Relaxed surfaces of Cs2La2Ti3O10 (I4/mmm)

Miller indices refer to the conventional cell with roughly a = 3.9 Å, c = 31.6 Å. A slab's termination, or an adsorbate's site, needn't be the most stable one. Unless it was free, the lattice is the bulk crystal's, which may come from another functional.

A (001) slab (2 Cs, 2 La, 10 O and 3 Ti atoms), relaxed in r2SCAN:
17
Lattice="3.9197 0 0 0 3.9197 0 0 0 29.5875" pbc="T T F"
Cs 0 0 8.173
O 1.96 1.96 8.933
Ti 1.96 1.96 10.677
O 1.96 0 11.051
O 0 1.96 11.051
La 0 0 12.675
O 1.96 1.96 12.89
O 1.96 0 14.794
O 0 1.96 14.794
Ti 1.96 1.96 14.794
O 1.96 1.96 16.697
La 0 0 16.912
O 1.96 0 18.537
O 0 1.96 18.537
Ti 1.96 1.96 18.91
O 1.96 1.96 20.655
Cs 0 0 21.415
